Relaxed structures: R-3m RbHoO2(0001) on P63/mmc GaS(0001)

2 cells of RbHoO2(0001) on 2 of GaS(0001), with [11-20] along [11-20]; the film is strained by +3.9% and +3.9% in the plane and −2.3% along its normal. The learned potential PET-MAD placed the film on the substrate, for up to three pairs of terminations. DFT then relaxed up to 6 Å on each side of the interface, with the rest of the substrate held and the rest of the film rigid, and the same atoms of each slab alone.

The interface (12 Ga, 6 Ho, 12 O, 6 Rb and 12 S atoms), relaxed in r2SCAN+rVV10:
48
Lattice="3.5784 0 0 0 6.198 0 0 0 56" pbc="T T F"
S 0 2.069 7.194
S 1.789 5.168 7.194
Ga 1.789 1.036 8.274
Ga 0 4.135 8.274
Ga 1.791 1.032 10.72
Ga 0.002 4.131 10.72
S 0 2.066 11.796
S 1.789 5.165 11.796
S 1.789 1.033 14.948
S 0 4.132 14.948
Ga 0 2.066 16.021
Ga 1.789 5.165 16.021
Ga 0 2.066 18.458
Ga 1.789 5.165 18.458
S 1.789 1.033 19.532
S 0 4.132 19.532
S 0 2.066 22.683
S 1.789 5.165 22.683
Ga 1.789 1.03 23.748
Ga 0 4.132 23.744
Ga 1.792 1.024 26.181
Ga 0.002 4.141 26.175
S 0.003 2.071 27.264
S 1.791 5.165 27.274
Rb 1.808 3.105 30.272
O 0.022 2.038 32.097
O 1.812 4.993 32.214
Ho 1.813 0.897 33.13
Ho 0.022 4.036 33.26
O 1.812 2.961 34.337
O 0.023 6.13 34.275
Rb 0.024 1.96 36.367
Rb 1.813 5.059 36.367
O 1.812 0.926 38.441
O 0.023 4.025 38.441
Ho 1.812 2.993 39.531
Ho 0.023 6.092 39.531
O 0.024 1.96 40.62
O 1.813 5.059 40.62
Rb 1.813 0.927 42.694
Rb 0.024 4.026 42.694
O 1.808 3.018 44.728
O 0.02 6.047 44.781
Ho 0.02 1.94 45.816
Ho 1.807 5.075 45.953
O 1.812 0.978 46.905
O 0.023 3.94 47.024
Rb 1.812 2.845 48.83

The strained slab of R-3m RbHoO2(0001) alone (6 Ho, 12 O and 6 Rb atoms), relaxed in r2SCAN+rVV10:
24
Lattice="3.5784 0 0 0 6.198 0 0 0 32" pbc="T T F"
Rb 1.818 3.135 6.79
O 0.028 2.059 8.523
O 1.817 5.008 8.655
Ho 1.817 0.91 9.596
Ho 0.028 4.053 9.732
O 0.028 6.147 10.725
O 1.817 2.969 10.786
Rb 0.029 1.971 12.837
Rb 1.818 5.07 12.837
O 1.818 0.937 14.912
O 0.029 4.036 14.912
Ho 1.818 3.004 16.001
Ho 0.029 6.103 16.001
O 0.03 1.971 17.09
O 1.819 5.07 17.09
Rb 1.818 0.938 19.164
Rb 0.029 4.037 19.164
O 1.814 3.029 21.198
O 0.025 6.058 21.251
Ho 0.026 1.951 22.286
Ho 1.812 5.086 22.424
O 1.817 0.989 23.375
O 0.028 3.951 23.494
Rb 1.817 2.856 25.3
